Relaxed point defects in YZrCo6 (R3m)

Each is one defect in a periodic cell, named by the atoms that it adds and removes. Nearby atoms may have rearranged, and its site needn't be the most stable one. Unless it was free, the lattice is the bulk crystal's, which may come from another functional.

One Y vacancy (Co72Y11Zr12, net moment 96.5 μB), relaxed in r2SCAN:
95
Lattice="9.8619 0 0 -4.9309 8.5406 0 19.7237 -11.3875 15.912" pbc="T T T"
Co 2.417 -0.014 1.408
Co 7.445 -0.014 1.408
Co 1.196 2.1 1.408
Co 3.702 2.137 1.417
Co 6.16 2.137 1.417
Co 8.666 2.1 1.408
Co 0 4.279 1.407
Co 4.931 4.266 1.417
Co -1.225 6.401 1.407
Co 1.225 6.401 1.407
Co 3.71 6.455 1.408
Co 6.152 6.455 1.408
Y 9.862 0 3.145
Co 0 5.694 3.344
Co 7.363 -1.443 3.425
Co 12.361 -1.443 3.425
Y 4.931 0.011 3.408
Co 2.486 1.435 3.355
Co 7.376 1.435 3.355
Co 9.862 2.886 3.425
Y 2.475 4.265 3.408
Y 7.387 4.265 3.408
Co 4.931 5.67 3.355
Co 4.931 2.847 3.499
Co 6.156 -2.139 5.419
Co 8.636 -2.129 5.365
Co 11.088 -2.129 5.365
Co 13.567 -2.139 5.419
Co 7.405 0.003 5.365
Co 12.319 0.003 5.365
Co 3.692 2.132 5.415
Co 6.17 2.132 5.415
Co 8.631 2.126 5.365
Co 11.093 2.126 5.365
Co 4.931 4.278 5.415
Co 9.862 4.279 5.419
Zr 9.862 0 6.665
Zr 12.328 -4.27 6.755
Zr 17.258 -4.27 6.755
Zr 14.793 0 6.755
Co 9.862 -2.834 7.341
Co 7.408 1.417 7.341
Co 12.316 1.417 7.341
Co 14.793 -2.847 7.379
Zr 4.931 2.847 7.937
Zr 7.412 -1.415 7.956
Zr 12.312 -1.415 7.956
Zr 9.862 2.829 7.956
Co 12.335 -5.711 9.296
Co 17.25 -5.711 9.296
Co 13.536 -3.573 9.304
Co 16.05 -3.573 9.304
Co 11.083 -3.543 9.296
Co 18.502 -3.543 9.296
Co 9.862 -1.408 9.309
Co 14.793 -1.395 9.304
Co 8.643 0.704 9.309
Co 11.081 0.704 9.309
Co 13.541 0.714 9.296
Co 16.045 0.714 9.296
Co 12.241 -4.32 11.241
Co 17.345 -4.32 11.241
Co 14.793 -2.847 11.213
Co 14.793 0.1 11.241
Co 17.247 -7.124 11.337
Co 22.2 -7.124 11.337
Y 19.724 -5.694 11.263
Co 19.724 -2.834 11.337
Co 9.862 0 11.322
Y 14.793 -5.698 11.369
Y 12.323 -1.421 11.369
Y 17.262 -1.421 11.369
Co 13.574 -3.55 13.214
Co 16.011 -3.55 13.214
Co 14.793 -1.44 13.214
Co 16.04 -7.821 13.325
Co 18.51 -7.843 13.277
Co 20.937 -7.843 13.277
Co 23.408 -7.821 13.325
Co 17.256 -5.67 13.277
Co 22.192 -5.67 13.277
Co 18.469 -3.568 13.277
Co 20.978 -3.568 13.277
Co 19.724 -1.44 13.325
Zr 19.724 -5.694 14.616
Zr 21.826 -10.174 14.814
Zr 27.483 -10.174 14.814
Zr 24.655 -5.274 14.814
Co 19.724 -8.535 15.298
Co 24.655 -8.541 15.312
Co 17.263 -4.273 15.298
Co 22.185 -4.273 15.298
Y 24.655 -11.36 15.877
Y 22.213 -7.131 15.877
Y 27.096 -7.131 15.877
